Relaxed structures from a DFT study of these cases:
- tetrakis(dimethylamido)zirconium adsorbed on a full inhibitor layer of (dimethylamino)trimethylsilane (bound by SiMe3(NMe2) + H* → SiC3H9* + C2H7N; 2.8 per nm²) on amorphous SiO2 with 4.1 OH per nm²
- the reaction O-H* + Zr(NMe2)4 → O-Zr(NMe2)3* + HNMe2 (Zr(NMe2)4 = tetrakis(dimethylamido)zirconium) at a full inhibitor layer of (dimethylamino)trimethylsilane (bound by SiMe3(NMe2) + H* → SiC3H9* + C2H7N; 2.8 per nm²) on amorphous SiO2 with 4.1 OH per nm²
- the reaction O-[C3H9Si]* + Zr(NMe2)4 → O-Zr(NMe2)3* + [C3H9Si]NMe2 (Zr(NMe2)4 = tetrakis(dimethylamido)zirconium) at a full inhibitor layer of (dimethylamino)trimethylsilane (bound by SiMe3(NMe2) + H* → SiC3H9* + C2H7N; 2.8 per nm²) on amorphous SiO2 with 4.1 OH per nm²
- tetrakis(dimethylamido)zirconium adsorbed on a full inhibitor layer of (dimethylamino)trimethylsilane (bound by SiMe3(NMe2) + H* → SiC3H9* + C2H7N; 2.8 per nm²), less one molecule per cell, on amorphous SiO2 with 4.1 OH per nm²
- the reaction O-H* + Zr(NMe2)4 → O-Zr(NMe2)3* + HNMe2 (Zr(NMe2)4 = tetrakis(dimethylamido)zirconium) at a full inhibitor layer of (dimethylamino)trimethylsilane (bound by SiMe3(NMe2) + H* → SiC3H9* + C2H7N; 2.8 per nm²), less one molecule per cell, on amorphous SiO2 with 4.1 OH per nm²
- the reaction O-[C3H9Si]* + Zr(NMe2)4 → O-Zr(NMe2)3* + [C3H9Si]NMe2 (Zr(NMe2)4 = tetrakis(dimethylamido)zirconium) at a full inhibitor layer of (dimethylamino)trimethylsilane (bound by SiMe3(NMe2) + H* → SiC3H9* + C2H7N; 2.8 per nm²), less one molecule per cell, on amorphous SiO2 with 4.1 OH per nm²

They can include metastable forms and reference structures, such as a clean host or a free molecule. Learned potentials proposed many of the starting structures, and made any amorphous part.

A slab (C9H36O60Si32), relaxed in r2SCAN+rVV10 with the first 34 atoms held:
137
Lattice="12.0481 0 0 -0.1842 12.0409 0 0 0 27.5" pbc="T T F"
H 6.495 8.504 6
H 1.397 2.37 6.221
H 5.891 4.253 6.189
H 11.44 11.547 6.235
O 0.269 11.591 6.618
O 0.771 2.226 6.933
O 8.161 3.645 7.092
H 10.633 4.226 7.212
Si 6.606 3.958 7.436
Si 6.571 8.685 7.449
Si 0.771 0.764 7.654
O 7.192 10.182 7.743
H 2.94 4.14 7.884
Si 9.444 3.98 8.027
O 5.941 2.668 8.148
O 7.549 7.546 8.092
O 5.076 8.57 8.086
O 2.237 0.405 8.21
O 6.488 5.182 8.481
O 9.145 0.083 8.704
O 11.695 0.874 8.784
O 9.067 5.368 8.81
O 3.884 10.753 8.875
O 9.703 2.679 8.951
Si 7.654 6.183 8.968
Si 7.948 10.878 9
Si 3.326 0.06 9.347
Si 10.2 1.178 9.301
Si 4.285 9.267 9.312
O 8.806 9.659 9.647
O 2.968 8.441 9.835
O 6.863 11.426 10.101
O 5.329 9.28 10.562
O 2.308 11.819 10.685
Si 3.013 4.302 9.327
O 3.041 5.898 9.452
O 4.472 1.16 9.661
Si 5.356 2.515 9.656
O 4.373 3.74 9.991
O 1.796 3.616 10.149
O 7.289 6.453 10.515
Si 2.86 7.019 10.569
O 6.542 2.638 10.758
O 10.337 1.1 10.907
Si 9.212 9.479 11.212
O 1.414 6.774 11.259
O 10.693 10.013 11.501
O 11.738 3.275 11.556
O 4.139 7.038 11.584
O 9.041 3.186 11.745
Si 1.306 3.326 11.669
O 9.007 7.962 11.704
Si 7.114 11.476 11.719
Si 10.451 2.374 11.916
Si 7.671 7.078 11.943
Si 4.971 8.406 11.919
Si 7.6 2.463 11.965
Si 1.994 0.294 12.13
O 7.899 0.88 12.072
O 8.203 10.368 12.091
O 1.97 1.929 12.201
O 0.31 11.832 12.373
O 6.41 7.962 12.531
O 1.717 4.582 12.642
Si 1.185 6.129 12.736
Si 11.379 10.639 12.828
O 5.916 11.215 12.781
O 3.991 9.258 12.877
O 7.987 5.951 13.045
O 11.727 6.134 13.333
O 2.741 11.623 13.256
O 10.689 1.878 13.424
O 7.07 2.877 13.44
O 0.182 9.395 13.418
O 1.946 7.223 13.685
O 10.298 11.317 13.847
Si 3.353 10.287 13.956
Si 1.133 8.482 14.363
Si 5.928 11.326 14.427
Si 10.209 0.762 14.493
Si 8.353 6.156 14.62
H 4.243 3.525 14.671
O 9.714 7.034 14.718
O 6.084 0.853 14.803
O 8.664 1.152 14.829
Si 7.259 1.953 14.776
H 5.201 5.007 14.783
H 6.628 7.54 14.82
H 1.894 1.803 14.941
Si 11.245 6.539 14.86
O 2.269 9.505 14.882
O 4.519 10.74 14.957
O 7.122 10.535 15.146
H 0.809 3.187 15.171
C 4.61 4.292 15.359
O 8.727 4.786 15.384
O 7.116 6.905 15.356
O 0.134 7.759 15.415
C 1.373 2.407 15.688
H 8.049 4.159 15.712
H 3.738 4.823 15.751
O 11.025 0.861 15.855
H 10.573 4.775 15.924
O 11.392 5.292 15.875
O 7.027 2.917 16.059
H 2.134 2.906 16.291
H 9.294 8.637 16.308
H 9.974 10.261 16.396
H 1.336 11.289 16.558
Si 5.612 3.556 16.742
Si 0.264 1.374 16.762
C 9.233 9.588 16.834
Si 7.535 10.319 16.765
H 4.401 1.392 16.935
H 6.198 8.246 17.114
H 8.544 0.562 17.35
C 0.96 11.899 17.383
H 6.789 0.458 17.535
H 6.738 5.639 17.473
H 5.252 9.697 17.478
C 4.674 2.204 17.612
C 6.241 9.24 17.559
C 7.541 11.954 17.663
H 11.129 3.274 17.828
H 9.516 9.42 17.877
H 2.001 0.13 18.005
H 3.752 2.619 18.028
C 6.199 4.826 17.961
H 0.296 11.272 17.983
C 11.619 2.363 18.178
H 5.245 1.788 18.445
H 5.348 5.266 18.486
H 6.466 9.119 18.623
H 10.888 1.777 18.74
H 6.854 4.372 18.708
H 7.658 11.759 18.733
H 0.36 2.664 18.87

A slab (C9H36O60Si32), relaxed in r2SCAN+rVV10 with the first 34 atoms held:
137
Lattice="12.0481 0 0 -0.1842 12.0409 0 0 0 27.5" pbc="T T F"
H 6.495 8.504 6
H 1.397 2.37 6.221
H 5.891 4.253 6.189
H 11.44 11.547 6.235
O 0.269 11.591 6.618
O 0.771 2.226 6.933
O 8.161 3.645 7.092
H 10.633 4.226 7.212
Si 6.606 3.958 7.436
Si 6.571 8.685 7.449
Si 0.771 0.764 7.654
O 7.192 10.182 7.743
H 2.94 4.14 7.884
Si 9.444 3.98 8.027
O 5.941 2.668 8.148
O 7.549 7.546 8.092
O 5.076 8.57 8.086
O 2.237 0.405 8.21
O 6.488 5.182 8.481
O 9.145 0.083 8.704
O 11.695 0.874 8.784
O 9.067 5.368 8.81
O 3.884 10.753 8.875
O 9.703 2.679 8.951
Si 7.654 6.183 8.968
Si 7.948 10.878 9
Si 3.326 0.06 9.347
Si 10.2 1.178 9.301
Si 4.285 9.267 9.312
O 8.806 9.659 9.647
O 2.968 8.441 9.835
O 6.863 11.426 10.101
O 5.329 9.28 10.562
O 2.308 11.819 10.685
Si 3.014 4.301 9.327
O 3.042 5.897 9.448
O 4.471 1.161 9.66
Si 5.356 2.515 9.656
O 4.375 3.74 9.991
O 1.799 3.612 10.15
O 7.286 6.455 10.513
Si 2.86 7.017 10.565
O 6.54 2.636 10.759
O 10.329 1.094 10.907
O 1.411 6.771 11.247
Si 9.206 9.482 11.216
O 11.735 3.264 11.541
O 10.68 10.024 11.523
O 4.138 7.034 11.581
O 9.038 3.184 11.743
Si 1.301 3.32 11.667
O 9.004 7.962 11.704
Si 7.108 11.476 11.719
Si 10.447 2.37 11.914
Si 7.67 7.076 11.941
Si 4.971 8.402 11.917
Si 7.598 2.462 11.966
Si 1.99 0.293 12.13
O 7.893 0.878 12.078
O 8.194 10.367 12.096
O 1.971 1.929 12.211
O 0.299 11.845 12.361
O 6.408 7.957 12.532
O 1.694 4.58 12.642
Si 1.165 6.128 12.722
Si 11.38 10.654 12.84
O 5.902 11.213 12.77
O 3.991 9.252 12.876
O 7.982 5.939 13.034
O 11.7 6.156 13.3
O 2.723 11.606 13.256
O 10.686 1.885 13.424
O 7.07 2.878 13.441
O 0.198 9.412 13.413
O 1.931 7.209 13.679
O 10.328 11.334 13.891
Si 3.345 10.275 13.955
Si 1.13 8.475 14.355
Si 5.917 11.319 14.415
Si 10.22 0.787 14.517
H 4.245 3.407 14.612
Si 8.338 6.134 14.612
H 5.088 4.954 14.747
O 9.689 7.028 14.714
O 6.088 0.845 14.793
O 8.666 1.156 14.839
Si 7.257 1.95 14.775
Si 11.225 6.544 14.834
H 6.599 7.498 14.809
O 2.282 9.471 14.883
O 4.508 10.745 14.953
O 7.104 10.514 15.131
C 4.543 4.193 15.311
O 7.089 6.865 15.345
O 8.719 4.764 15.371
O 0.11 7.766 15.396
H 8.036 4.152 15.716
H 3.629 4.654 15.695
O 11.398 5.293 15.836
O 11.029 0.957 15.873
H 10.604 4.738 15.872
H 1.902 0.006 15.958
O 7.005 2.909 16.059
H 9.26 8.636 16.274
H 9.93 10.257 16.411
H 1.261 3.011 16.455
Si 5.557 3.507 16.711
C 9.191 9.569 16.829
Si 7.483 10.281 16.753
H 0.776 10.787 16.762
H 4.447 1.294 16.89
C 1.168 11.8 16.871
H 6.187 8.176 17.089
Si -0.001 0.994 17.173
H 8.373 0.571 17.324
C 0.702 2.704 17.342
H 6.621 5.618 17.446
H 5.202 9.61 17.419
H 11.979 3.456 17.513
C 6.199 9.175 17.524
H 6.636 0.346 17.564
C 4.63 2.137 17.56
H 1.89 11.788 17.691
C 7.427 11.909 17.661
H 3.658 2.521 17.879
C 6.085 4.801 17.93
H 9.468 9.366 17.868
H 1.381 2.736 18.199
H 5.149 1.772 18.448
H 5.213 5.229 18.43
H 6.404 9.069 18.593
H 10.428 11.611 18.61
C 11.067 0.558 18.693
H 6.731 4.368 18.699
H 7.595 11.723 18.726
H 10.269 1.282 18.875
H 11.717 0.554 19.572

A slab (C17H60N4O60Si32Zr), relaxed in r2SCAN+rVV10 with the first 34 atoms held:
174
Lattice="12.0481 0 0 -0.1842 12.0409 0 0 0 30" pbc="T T F"
H 6.495 8.504 6
H 1.397 2.37 6.221
H 5.891 4.253 6.189
H 11.44 11.547 6.236
O 0.269 11.591 6.618
O 0.771 2.226 6.933
O 8.161 3.645 7.092
H 10.633 4.226 7.212
Si 6.606 3.958 7.436
Si 6.571 8.685 7.449
Si 0.771 0.764 7.654
O 7.192 10.182 7.744
H 2.94 4.14 7.884
Si 9.444 3.98 8.027
O 5.941 2.668 8.148
O 7.549 7.546 8.092
O 5.076 8.57 8.086
O 2.237 0.405 8.21
O 6.488 5.182 8.481
O 9.145 0.083 8.704
O 11.695 0.874 8.784
O 9.067 5.368 8.81
O 3.884 10.753 8.875
O 9.703 2.679 8.951
Si 7.654 6.183 8.968
Si 7.948 10.878 9.001
Si 3.326 0.06 9.346
Si 10.2 1.178 9.301
Si 4.285 9.267 9.312
O 8.806 9.659 9.647
O 2.968 8.441 9.835
O 6.863 11.426 10.101
O 5.329 9.28 10.562
O 2.308 11.819 10.685
Si 3.008 4.311 9.33
O 3.008 5.905 9.474
O 4.469 1.166 9.665
Si 5.355 2.522 9.658
O 4.374 3.75 9.986
O 1.796 3.619 10.153
O 7.316 6.458 10.522
Si 2.83 7.028 10.594
O 6.542 2.648 10.763
O 10.34 1.103 10.908
Si 9.23 9.495 11.205
O 1.387 6.769 11.306
O 10.704 10.069 11.445
O 11.758 3.271 11.579
O 4.123 7.042 11.595
O 9.056 3.184 11.742
Si 1.326 3.341 11.681
O 9.032 7.982 11.715
Si 7.125 11.473 11.713
Si 10.465 2.372 11.925
Si 4.976 8.403 11.916
Si 7.611 2.469 11.962
Si 7.696 7.09 11.95
Si 2.019 0.329 12.126
O 7.888 0.882 12.077
O 8.23 10.384 12.092
O 2.024 1.961 12.213
O 0.316 11.919 12.356
O 6.418 7.961 12.525
O 1.742 4.59 12.66
Si 1.181 6.125 12.802
Si 11.411 10.689 12.763
O 5.93 11.169 12.763
O 3.998 9.267 12.864
O 8.026 5.975 13.061
O 0.286 9.457 13.25
O 2.775 11.659 13.242
O 10.696 1.871 13.434
O 7.105 2.883 13.447
O 11.788 6.04 13.547
O 1.939 7.27 13.687
O 10.335 11.307 13.827
Si 3.374 10.312 13.932
Si 1.14 8.567 14.295
H 4.318 2.917 14.386
Si 5.956 11.287 14.403
Si 10.231 0.743 14.494
H 4.857 4.587 14.599
Si 8.361 6.143 14.649
O 6.121 0.817 14.742
O 8.687 1.134 14.842
Si 7.283 1.928 14.762
O 9.74 6.974 14.819
H 6.671 7.584 14.83
O 2.281 9.557 14.851
O 4.543 10.732 14.946
Si 11.304 6.603 15.035
C 4.398 3.735 15.107
O 7.14 10.496 15.141
O 0.065 8.007 15.35
H 3.384 4.021 15.39
O 8.637 4.767 15.43
O 7.123 6.923 15.367
H 1.466 2.658 15.499
H 7.914 4.179 15.718
H 2.202 5.981 15.835
H 1.898 11.987 15.827
O 11.03 0.809 15.867
O 6.943 2.841 16.064
H 2.957 7.538 16.244
H 0.139 3.511 16.277
O 11.589 5.677 16.295
C 0.919 2.766 16.442
H 9.126 8.437 16.43
H 9.929 10.004 16.415
Si 5.375 3.214 16.598
C 2.756 6.517 16.604
H 3.736 6.035 16.707
H 0.871 10.844 16.693
C 1.32 11.837 16.74
H 4.489 0.889 16.803
Si 7.498 10.269 16.769
Si 0.217 1.117 16.922
C 9.136 9.421 16.892
H 6.014 8.294 17.089
H 1.613 3.166 17.185
H 8.684 0.437 17.344
H 6.042 5.466 17.427
H 9.495 5.81 17.373
H 6.928 0.488 17.528
C 4.585 1.762 17.451
C 6.12 9.281 17.544
H 5.163 9.801 17.453
H 10.027 3.578 17.565
H 2.023 11.843 17.576
H 0.446 8.941 17.719
C 7.627 11.904 17.659
H 3.577 2.059 17.756
N 2.021 6.527 17.842
C 5.601 4.562 17.854
H 9.402 9.303 17.946
H 8.345 3.836 18.036
C 9.381 4.05 18.305
H 4.631 4.829 18.28
N 9.659 5.495 18.328
Zr 0.056 6.052 18.295
H 5.122 1.473 18.356
C 11.536 1.03 18.633
H 3.067 8.209 18.596
H 6.32 9.135 18.61
H 10.96 0.106 18.736
H 6.227 4.212 18.678
C 0.102 9.071 18.747
H 11.362 9.837 18.737
H 7.728 11.702 18.731
H 10.874 1.865 18.857
H 7.686 6.056 18.913
C 2.794 7.182 18.884
H 2.441 4.23 19.09
H 3.735 6.65 19.088
C 8.727 6.218 19.203
H 8.953 7.282 19.162
H 9.584 3.626 19.287
N 11.674 7.815 19.288
H 0.937 9.477 19.339
H 0.275 1.012 19.389
N 0.478 4.598 19.723
H 1.649 2.832 19.846
H 2.231 7.231 19.82
C 1.753 3.928 19.88
H 8.851 5.877 20.233
C 11.222 7.975 20.649
H 10.369 8.67 20.721
H 2.218 4.173 20.849
C 11.654 4.267 20.828
H 10.702 4.798 20.756
H 11.428 3.19 20.875
H 10.907 7.022 21.08
H -0.03 8.381 21.293
H 0.059 4.542 21.793

A slab (C15H53N3O60Si32Zr), relaxed in r2SCAN+rVV10 with the first 34 atoms held:
164
Lattice="12.0481 0 0 -0.1842 12.0409 0 0 0 30" pbc="T T F"
H 6.495 8.504 6
H 1.397 2.37 6.221
H 5.891 4.253 6.189
H 11.44 11.547 6.235
O 0.269 11.591 6.618
O 0.771 2.226 6.933
O 8.161 3.645 7.092
H 10.633 4.226 7.212
Si 6.606 3.958 7.436
Si 6.571 8.685 7.449
Si 0.771 0.764 7.654
O 7.192 10.182 7.744
H 2.94 4.14 7.884
Si 9.444 3.98 8.027
O 5.941 2.668 8.148
O 7.549 7.546 8.092
O 5.076 8.57 8.086
O 2.237 0.405 8.21
O 6.488 5.182 8.481
O 9.145 0.083 8.704
O 11.695 0.874 8.784
O 9.067 5.368 8.81
O 3.884 10.753 8.875
O 9.703 2.679 8.951
Si 7.654 6.183 8.968
Si 7.948 10.878 9.001
Si 3.326 0.06 9.346
Si 10.2 1.178 9.301
Si 4.285 9.267 9.312
O 8.806 9.659 9.647
O 2.968 8.441 9.835
O 6.863 11.426 10.101
O 5.329 9.28 10.562
O 2.308 11.819 10.685
Si 3.009 4.308 9.33
O 3.003 5.901 9.479
O 4.468 1.166 9.664
Si 5.357 2.52 9.66
O 4.377 3.751 9.985
O 1.799 3.609 10.151
O 7.308 6.46 10.518
Si 2.836 7.029 10.594
O 6.538 2.644 10.773
O 10.346 1.105 10.906
Si 9.227 9.485 11.202
O 1.395 6.783 11.313
O 10.709 10.044 11.437
O 11.745 3.288 11.561
O 4.127 7.043 11.596
Si 1.313 3.335 11.674
O 9.031 7.972 11.708
Si 7.127 11.473 11.717
O 9.049 3.185 11.752
Si 10.462 2.377 11.918
Si 7.695 7.083 11.949
Si 4.982 8.402 11.918
Si 7.607 2.463 11.975
Si 2.021 0.317 12.13
O 7.905 0.879 12.066
O 8.223 10.373 12.088
O 1.991 1.948 12.214
O 0.337 11.858 12.373
O 6.421 7.958 12.526
O 1.731 4.584 12.656
Si 1.181 6.121 12.795
Si 11.405 10.648 12.765
O 5.937 11.198 12.785
O 4.005 9.265 12.871
O 8.022 5.961 13.047
O 2.798 11.664 13.239
O 0.231 9.391 13.291
O 10.723 1.863 13.415
O 7.097 2.858 13.463
O 11.772 6.065 13.508
O 1.946 7.24 13.714
O 10.317 11.286 13.797
Si 3.388 10.318 13.935
Si 1.149 8.545 14.314
Si 5.967 11.301 14.43
Si 10.257 0.727 14.466
Si 8.393 6.095 14.633
H 4.305 3.049 14.748
O 6.138 0.824 14.812
O 8.718 1.114 14.823
Si 7.316 1.922 14.788
H 4.97 4.688 14.806
O 9.732 7.009 14.762
O 2.275 9.562 14.84
H 6.652 7.458 14.881
Si 11.272 6.597 14.996
O 4.551 10.729 14.958
O 7.154 10.501 15.146
O 8.781 4.703 15.317
C 4.52 3.895 15.408
O 7.137 6.801 15.393
O 0.123 7.946 15.411
H 1.298 2.834 15.47
H 3.299 6.601 15.519
H 8.119 4.127 15.738
O 11.114 0.765 15.803
H 3.566 4.258 15.795
H 2.305 0.252 15.862
O 7.083 2.84 16.103
O 11.575 5.661 16.246
H 3.884 8.083 16.292
H 9.273 8.539 16.289
H 10.035 10.128 16.252
C 0.861 2.846 16.474
H 0.062 3.586 16.477
C 3.649 7.022 16.459
H 1.151 10.985 16.538
H 4.588 6.523 16.725
Si 7.621 10.305 16.749
C 1.486 12.006 16.704
Si 5.629 3.35 16.797
C 9.287 9.517 16.763
Si 0.253 1.15 16.882
H 4.625 1.096 17.095
H 1.636 3.176 17.171
H 6.278 8.257 17.195
H 8.707 0.527 17.301
H 6.596 5.536 17.49
N 2.656 6.864 17.497
H 5.355 9.726 17.547
H 6.962 0.465 17.566
C 6.342 9.262 17.612
C 7.704 11.937 17.645
H 2.114 12.007 17.6
C 4.805 1.966 17.73
H 1.155 9.205 17.736
Zr 0.677 6.428 17.776
H 9.613 9.378 17.795
C 6.131 4.683 17.988
H 3.83 2.322 18.08
H 11.705 10.019 18.177
H 5.263 5.046 18.543
C 0.394 9.281 18.519
C 11.498 0.982 18.554
H 10.623 1.63 18.635
H 5.373 1.65 18.606
H 6.842 4.275 18.712
H 3.383 8.48 18.673
H 6.597 9.168 18.671
H 7.867 11.728 18.707
H 10.968 11.996 18.697
C 3.125 7.415 18.762
N 11.834 7.994 18.777
H 10.607 5.003 18.941
H 4.017 6.887 19.128
N 0.649 4.972 19.193
H 0.133 1.219 19.372
H 0.887 9.695 19.415
H 11.25 3.465 19.506
H 2.356 7.328 19.544
C 11.369 4.55 19.589
H 2.672 4.665 19.618
H 1.659 3.224 19.806
H 10.155 8.808 19.767
C 1.69 4.316 19.944
C 10.938 8.046 19.906
H 10.439 7.089 20.058
H 11.14 4.835 20.626
H 11.467 8.304 20.838
H 1.6 4.507 21.023

A slab (C9H36O60Si32), relaxed in r2SCAN+rVV10 with the first 34 atoms held:
137
Lattice="12.0481 0 0 -0.1842 12.0409 0 0 0 27.5" pbc="T T F"
H 6.495 8.504 6
H 1.397 2.37 6.221
H 5.891 4.253 6.189
H 11.44 11.547 6.235
O 0.269 11.591 6.618
O 0.771 2.226 6.933
O 8.161 3.645 7.092
H 10.633 4.226 7.212
Si 6.606 3.958 7.436
Si 6.571 8.685 7.449
Si 0.771 0.764 7.654
O 7.192 10.182 7.743
H 2.94 4.14 7.884
Si 9.444 3.98 8.027
O 5.941 2.668 8.148
O 7.549 7.546 8.092
O 5.076 8.57 8.086
O 2.237 0.405 8.21
O 6.488 5.182 8.481
O 9.145 0.083 8.704
O 11.695 0.874 8.784
O 9.067 5.368 8.81
O 3.884 10.753 8.875
O 9.703 2.679 8.951
Si 7.654 6.183 8.968
Si 7.948 10.878 9
Si 3.326 0.06 9.347
Si 10.2 1.178 9.301
Si 4.285 9.267 9.312
O 8.806 9.659 9.647
O 2.968 8.441 9.835
O 6.863 11.426 10.101
O 5.329 9.28 10.562
O 2.308 11.819 10.685
Si 3.013 4.302 9.33
O 3.031 5.897 9.465
O 4.471 1.161 9.661
Si 5.358 2.515 9.658
O 4.377 3.742 9.991
O 1.799 3.611 10.153
O 7.288 6.45 10.516
Si 2.856 7.023 10.578
O 6.541 2.631 10.767
O 10.341 1.095 10.906
Si 9.219 9.472 11.206
O 1.414 6.785 11.281
O 10.706 9.999 11.475
O 11.742 3.274 11.564
O 4.137 7.042 11.59
O 9.048 3.181 11.739
Si 1.31 3.328 11.675
O 9.011 7.955 11.7
Si 7.122 11.468 11.718
Si 10.456 2.368 11.916
Si 7.67 7.079 11.942
Si 4.972 8.41 11.922
Si 7.609 2.456 11.967
Si 1.997 0.299 12.13
O 7.906 0.872 12.078
O 8.213 10.362 12.087
O 1.974 1.933 12.211
O 0.31 11.836 12.363
O 6.413 7.968 12.528
O 1.718 4.586 12.647
Si 1.188 6.133 12.757
Si 11.391 10.628 12.799
O 5.926 11.201 12.782
O 3.992 9.262 12.882
O 7.981 5.955 13.052
O 2.746 11.632 13.255
O 10.691 1.862 13.421
O 11.734 6.131 13.367
O 0.213 9.393 13.379
O 7.103 2.868 13.45
O 1.952 7.222 13.71
O 10.285 11.285 13.804
Si 3.356 10.297 13.957
Si 1.143 8.498 14.361
Si 5.942 11.311 14.426
Si 10.232 0.722 14.475
H 4.325 3.499 14.544
Si 8.347 6.18 14.625
H 5.258 4.993 14.694
O 9.706 7.062 14.712
O 6.122 0.838 14.801
Si 7.294 1.94 14.784
H 6.653 7.603 14.836
O 8.703 1.142 14.86
Si 11.237 6.578 14.878
O 2.273 9.522 14.888
H 0.621 3.217 14.986
O 4.524 10.749 14.956
C 4.652 4.271 15.246
O 7.123 10.505 15.152
H 1.905 2.035 15.293
O 8.717 4.818 15.405
O 7.111 6.934 15.356
O 0.123 7.809 15.413
H 3.756 4.792 15.597
H 8.039 4.18 15.714
O 11.121 0.744 15.799
C 1.159 2.679 15.769
O 11.386 5.375 15.942
H 10.579 4.847 16.023
O 7.043 2.907 16.062
H 1.686 3.428 16.363
H 9.274 8.598 16.422
H 9.952 10.224 16.381
Si 5.59 3.542 16.677
H 4.391 1.37 16.807
Si -0.008 1.678 16.815
Si 7.514 10.301 16.779
C 9.218 9.585 16.877
H 10.04 3.092 17.184
H 6.233 8.2 17.172
H 1.418 11.915 17.325
H 8.466 0.571 17.353
H 5.223 9.633 17.419
C 4.603 2.194 17.492
H 6.689 5.62 17.457
H 6.716 0.415 17.555
C 6.222 9.216 17.566
C 7.485 11.939 17.672
H 3.644 2.61 17.814
C 10.86 2.726 17.81
C 0.922 0.499 17.911
C 6.119 4.813 17.919
H 9.514 9.494 17.926
H 11.351 3.592 18.257
H 5.1 1.794 18.377
H 5.246 5.261 18.399
H 0.052 11.879 18.445
H 10.407 2.139 18.612
H 6.401 9.157 18.643
H 1.519 1.032 18.654
H 6.732 4.358 18.701
H 7.619 11.745 18.74

A slab (C17H60N4O60Si32Zr), relaxed in r2SCAN+rVV10 with the first 34 atoms held:
174
Lattice="12.0481 0 0 -0.1842 12.0409 0 0 0 30" pbc="T T F"
H 6.495 8.504 6
H 1.397 2.37 6.221
H 5.891 4.253 6.189
H 11.44 11.547 6.235
O 0.269 11.591 6.618
O 0.771 2.226 6.933
O 8.161 3.645 7.092
H 10.633 4.226 7.212
Si 6.606 3.958 7.436
Si 6.571 8.685 7.449
Si 0.771 0.764 7.654
O 7.192 10.182 7.744
H 2.94 4.14 7.884
Si 9.444 3.98 8.027
O 5.941 2.668 8.148
O 7.549 7.546 8.092
O 5.076 8.57 8.086
O 2.237 0.405 8.21
O 6.488 5.182 8.481
O 9.145 0.083 8.704
O 11.695 0.874 8.784
O 9.067 5.368 8.81
O 3.884 10.753 8.875
O 9.703 2.679 8.951
Si 7.654 6.183 8.968
Si 7.948 10.878 9.001
Si 3.326 0.06 9.346
Si 10.2 1.178 9.301
Si 4.285 9.267 9.312
O 8.806 9.659 9.647
O 2.968 8.441 9.835
O 6.863 11.426 10.101
O 5.329 9.28 10.562
O 2.308 11.819 10.685
Si 3.012 4.295 9.33
O 3.072 5.89 9.474
O 4.487 1.148 9.663
Si 5.373 2.505 9.676
O 4.362 3.713 10.001
O 1.76 3.633 10.126
O 7.233 6.471 10.493
Si 2.862 7.023 10.57
O 6.529 2.624 10.832
O 10.327 1.092 10.909
O 1.402 6.796 11.235
Si 9.212 9.436 11.193
O 10.71 9.943 11.399
O 11.717 3.252 11.609
O 4.114 7.067 11.617
Si 1.282 3.342 11.651
O 8.989 7.92 11.682
Si 7.124 11.431 11.738
O 9.047 3.131 11.853
Si 7.627 7.076 11.921
Si 4.956 8.432 11.932
Si 10.459 2.305 11.992
Si 7.602 2.406 12.04
Si 1.941 0.338 12.079
O 7.914 0.828 12.075
O 8.215 10.32 12.09
O 1.973 1.96 12.175
O 0.246 11.884 12.205
O 6.393 7.977 12.538
O 1.722 4.602 12.602
Si 1.181 6.137 12.704
Si 11.427 10.617 12.675
O 3.988 9.319 12.881
O 5.985 11.173 12.882
O 7.904 5.899 12.98
O 0.343 9.413 13.178
O 2.613 11.653 13.235
O 11.715 6.146 13.276
O 10.745 1.772 13.485
O 7.12 2.717 13.567
O 1.957 7.202 13.674
O 10.362 11.221 13.726
Si 3.273 10.35 13.915
Si 1.149 8.509 14.249
Si 8.347 6.101 14.529
Si 5.881 11.226 14.528
Si 10.372 0.589 14.559
O 9.647 7.067 14.56
H 0.174 3.487 14.75
Si 11.187 6.643 14.755
O 8.809 0.954 14.898
Si 7.435 1.797 14.893
H 6.609 7.424 14.894
O 2.238 9.525 14.857
O 4.346 10.936 14.928
O 6.272 0.7 15.033
H 1.083 2.012 15.02
H 1.885 3.584 15.138
H 5.392 4.788 15.138
O 8.851 4.73 15.214
O 0.059 7.889 15.259
H 10.281 9.482 15.288
C 0.962 3.041 15.353
O 7.12 6.754 15.36
O 6.699 10.125 15.39
H 4.397 3.37 15.477
H 4.618 8.043 15.47
H 8.253 4.057 15.596
O 11.219 0.505 15.905
C 4.93 4.207 15.939
H 10.553 4.933 15.902
O 11.337 5.509 15.887
H 9.091 10.582 15.971
O 7.364 2.783 16.182
C 9.704 9.704 16.184
H 2.047 0.571 16.325
H 9.014 8.871 16.318
H 4.193 4.85 16.423
C 4.748 8.275 16.531
H 10.137 2.964 16.935
H 3.773 8.611 16.888
Si 6.061 9.572 16.87
H 3.067 1.842 17.003
H 5.001 7.34 17.036
Si 6.214 3.579 17.128
Si 0.569 3.168 17.172
H 1.752 10.07 17.167
C 2.329 1.071 17.255
H 1.455 5.455 17.309
H 4.482 11.451 17.317
H 7.618 5.632 17.43
N 10.529 9.904 17.359
H 11.601 8.06 17.531
H 8.751 0.018 17.654
C 10.829 3.326 17.7
H 7.714 7.891 17.675
C 5.38 11.049 17.78
Zr 11.368 11.742 17.843
H 6.131 11.839 17.81
H 2.804 0.342 17.91
N 1.142 1.628 17.932
H 10.581 4.36 17.943
C 1.577 4.561 17.924
H 4.974 1.582 17.987
H 2.642 4.319 17.96
C 10.828 8.651 18.035
C 7.303 8.831 18.033
C 7.143 4.888 18.064
H 9.933 8.017 18.088
H 8.121 9.502 18.3
C 1.784 9.933 18.252
C 5.482 2.447 18.404
H 1.621 8.861 18.451
H 8.391 1.461 18.605
H 10.649 2.711 18.583
H 2.807 10.17 18.582
C 8.803 0.441 18.664
H 7.912 4.415 18.681
H 6.459 5.415 18.735
H 5.15 10.781 18.815
H 1.258 4.81 18.938
H 6.734 8.613 18.945
N 0.796 10.753 18.912
H 4.752 3.02 18.983
H 6.241 2.088 19.102
H 11.158 8.833 19.058
N 10.158 0.447 19.161
H 7.952 11.884 19.305
C 1.471 1.868 19.351
H 2.356 2.505 19.461
H 1.669 0.917 19.847
H 0.636 2.364 19.849
C 0.809 10.534 20.339
C 10.221 0.965 20.503
H 9.844 2.001 20.562
H 0.672 9.468 20.584
H 1.764 10.842 20.798
H 0.008 11.086 20.834
H 11.243 0.967 20.885
H 9.609 0.365 21.196
